Relaxed point defects in Ga2BiP (I-42d)

Each is one defect in a periodic cell, named by the atoms that it adds and removes. Nearby atoms may have rearranged, and its site needn't be the most stable one. Unless it was free, the lattice is the bulk crystal's, which may come from another functional.

One interstitial Zn atom (Bi12Ga24P12Zn, charge +2), relaxed in HSE06:
49
Lattice="2.9387 -8.8161 -5.7886 2.9387 8.8161 -5.7886 8.8161 -2.9387 5.7886" pbc="T T T"
Bi 5.984 -2.905 -8.559
Ga 4.53 1.073 -7.357
Ga 4.377 -4.707 -7.164
Ga 7.5 -1.083 -7.1
Bi 3.027 2.904 -5.901
P 5.88 -5.905 -5.79
P 5.891 -0.002 -5.765
P 11.742 0.005 -5.787
Bi 8.815 2.947 -5.776
Bi 8.823 -2.975 -5.728
Ga 12.986 -4.387 -4.359
Ga 4.679 -7.338 -4.323
Ga 7.025 -4.43 -4.323
Ga 4.691 -1.478 -4.337
Ga 10.575 -1.456 -4.335
Ga 7.078 1.486 -4.325
Ga 4.706 4.417 -4.348
P 5.894 -8.799 -2.907
Bi 2.951 -5.846 -2.895
Bi 8.784 -5.847 -2.853
P 11.751 -2.961 -2.916
P 5.864 -2.942 -2.9
Bi 2.957 0.001 -2.901
Bi 8.802 -0.022 -2.901
P 5.861 2.929 -2.903
Ga 1.485 -1.753 -1.466
Ga 7.347 -1.773 -1.46
Ga 10.282 1.755 -1.532
Ga 7.304 4.171 -1.502
Ga 10.236 -10.048 -1.393
Ga 7.334 -7.615 -1.425
Ga 4.423 -4.12 -1.421
Ga 10.309 -4.135 -1.443
Ga 4.404 1.745 -1.45
Bi 5.838 -0.049 -0.051
Bi 11.745 -5.873 0.017
P 2.94 -2.933 -0.012
P 8.825 -2.946 -0.036
Bi 0.043 -0.002 -0.016
P 8.807 2.945 -0.025
Ga 7.646 -4.402 1.422
Ga 10.014 -1.52 1.441
Ga 7.449 1.469 1.429
Ga 9.991 -7.354 1.453
Ga 4.117 -1.487 1.461
Zn 10.195 1.467 1.459
P 8.829 -5.855 2.867
Bi 5.896 -2.945 2.867
P 8.783 -0.029 2.88

One interstitial Zn atom (Bi12Ga24P12Zn, charge +1, atomic moments summing to 0.6 μB), loosely relaxed in HSE06:
49
Lattice="2.9387 -8.8161 -5.7886 2.9387 8.8161 -5.7886 8.8161 -2.9387 5.7886" pbc="T T T"
Bi 5.972 -2.872 -8.531
Ga 4.563 1.063 -7.356
Ga 4.373 -4.694 -7.171
Ga 7.514 -1.098 -7.112
Bi 3.044 2.849 -5.929
P 5.886 -5.895 -5.8
Bi 2.925 -2.933 -5.758
P 5.919 -0.014 -5.775
P 11.734 0 -5.776
Bi 8.81 2.946 -5.767
Bi 8.845 -2.974 -5.744
Ga 4.658 4.423 -4.354
Ga 4.693 -7.345 -4.348
Ga 7.033 -4.413 -4.332
Ga 12.977 -4.419 -4.335
Ga 4.696 -1.466 -4.338
Ga 10.572 -1.466 -4.313
Ga 7.057 1.488 -4.318
P 5.905 -8.791 -2.907
Bi 2.966 -5.861 -2.918
Bi 8.779 -5.845 -2.856
P 11.773 -2.961 -2.908
P 5.862 -2.941 -2.9
Bi 2.947 0.007 -2.907
Bi 8.798 -0.017 -2.895
P 5.844 2.955 -2.924
Ga 7.344 -1.771 -1.454
Ga 1.478 -1.747 -1.46
Ga 10.288 1.735 -1.499
Ga 4.408 1.762 -1.469
Ga 7.313 4.154 -1.496
Ga 10.248 -10.036 -1.397
Ga 7.333 -7.614 -1.416
Ga 4.415 -4.128 -1.426
Ga 10.312 -4.131 -1.445
Bi 5.83 -0.036 -0.059
P 2.928 -2.939 -0.012
P 8.823 -2.948 -0.031
Bi 0.02 -0.014 -0.003
P 8.798 2.928 -0.021
Ga 7.638 -4.395 1.435
Ga 10.015 -1.492 1.426
Ga 7.46 1.472 1.429
Zn 10.221 1.454 1.444
Ga 9.984 -7.356 1.461
Ga 4.118 -1.483 1.451
P 8.818 -5.862 2.878
Bi 5.887 -2.934 2.876
P 8.775 -0.013 2.883

One interstitial Zn atom (Bi12Ga24P12Zn), relaxed in HSE06:
49
Lattice="2.9387 -8.8161 -5.7886 2.9387 8.8161 -5.7886 8.8161 -2.9387 5.7886" pbc="T T T"
Bi 5.873 -0.012 -11.568
Bi 5.876 -2.985 -8.71
Ga 7.281 -1.166 -7.297
Ga 4.396 -4.683 -7.211
Ga 4.38 1.207 -7.242
P 5.863 -5.858 -5.791
Bi 2.966 -2.937 -5.767
Bi 8.799 -2.847 -5.835
P 5.851 0.004 -5.834
Zn 8.836 -5.868 -5.508
Ga 4.678 -7.324 -4.357
Ga 7.062 1.466 -4.413
Ga 4.686 4.394 -4.414
Ga 12.945 -4.445 -4.343
Ga 7.031 -4.346 -4.288
Ga 4.686 -1.429 -4.331
Ga 10.557 -1.447 -4.331
P 5.899 2.944 -3.008
P 5.853 -8.817 -2.93
Bi 2.932 -5.87 -2.897
P 5.857 -2.886 -2.876
P 11.765 -2.931 -2.934
Bi 2.963 0.033 -2.87
Bi 8.806 0.025 -2.914
Bi 8.822 5.867 -2.896
Bi 8.812 -5.872 -2.71
Ga 4.397 -4.116 -1.457
Ga 7.407 -1.776 -1.46
Ga 1.47 -1.722 -1.464
Ga 4.479 1.803 -1.455
Ga 10.301 1.752 -1.463
Ga 7.327 4.104 -1.475
Ga 10.276 -10.035 -1.43
Ga 7.279 -7.688 -1.401
Ga 10.377 -4.078 -1.404
P 8.819 -8.824 -0.006
Bi 5.882 -5.86 -0.019
P 2.926 -2.932 -0.031
P 8.854 -2.944 -0.011
Bi 5.886 -0.095 -0.024
Bi 11.716 -0.012 -0.02
P 8.833 2.895 -0.011
Ga 10 -7.338 1.445
Ga 7.641 -4.393 1.43
Ga 4.113 -1.5 1.46
Ga 10.008 -1.489 1.475
Ga 7.653 1.396 1.506
P 8.82 -5.858 2.876
P 8.832 -0.045 2.936
